Relaxed crystal structures

Sc4In2C (I4/mmm), relaxed in r2SCAN:
{"group": "I4/mmm", "cell": {"a": 4.531, "c": 14.648}, "sites": [["Sc", "4c", 0, 0.5, 0], ["Sc", "4e", 0, 0, 0.1565], ["In", "4e", 0, 0, 0.363], ["C", "2a", 0, 0, 0]]}

Y4Pb2C (I4/mmm), relaxed in r2SCAN:
{"group": "I4/mmm", "cell": {"a": 4.814, "c": 16.045}, "sites": [["Y", "4c", 0, 0.5, 0], ["Y", "4e", 0, 0, 0.1587], ["Pb", "4e", 0, 0, 0.3579], ["C", "2a", 0, 0, 0]]}

Mo4Co2C (Fd-3m), relaxed in r2SCAN:
{"group": "Fd-3m", "origin": 2, "cell": {"a": 11.242}, "sites": [["Mo", "16c", 0, 0, 0], ["Mo", "48f", 0.4353, 0.125, 0.125], ["Co", "32e", 0.2059, 0.2059, 0.2059], ["C", "16d", 0.5, 0.5, 0.5]]}

Er2B4C (Immm), relaxed in r2SCAN:
{"group": "Immm", "cell": {"a": 3.251, "b": 6.557, "c": 7.4}, "sites": [["Er", "4i", 0, 0, 0.234], ["B", "4g", 0, 0.3657, 0], ["B", "4h", 0, 0.2729, 0.5], ["C", "2b", 0, 0.5, 0.5]]}

Mg2Ni4C (I41/amd), relaxed in r2SCAN:
{"group": "I4_1/amd", "origin": 2, "cell": {"a": 3.8, "c": 22.467}, "sites": [["Mg", "8e", 0, 0.25, 0.2952], ["Ni", "8e", 0, 0.25, 0.1229], ["Ni", "8e", 0, 0.25, 0.7919], ["C", "4a", 0, 0.75, 0.125]]}

Mg2Ni4C (Fd-3m), relaxed in r2SCAN:
{"group": "Fd-3m", "origin": 2, "cell": {"a": 10.806}, "sites": [["Ni", "16c", 0, 0, 0], ["Ni", "48f", 0.4428, 0.125, 0.125], ["Mg", "32e", 0.2183, 0.2183, 0.2183], ["C", "16d", 0.5, 0.5, 0.5]]}

Mg2Ni4C (I4/mmm), relaxed in r2SCAN:
{"group": "I4/mmm", "cell": {"a": 3.718, "c": 13.19}, "sites": [["Ni", "4c", 0, 0.5, 0], ["Ni", "4e", 0, 0, 0.138], ["Mg", "4e", 0, 0, 0.3409], ["C", "2a", 0, 0, 0]]}
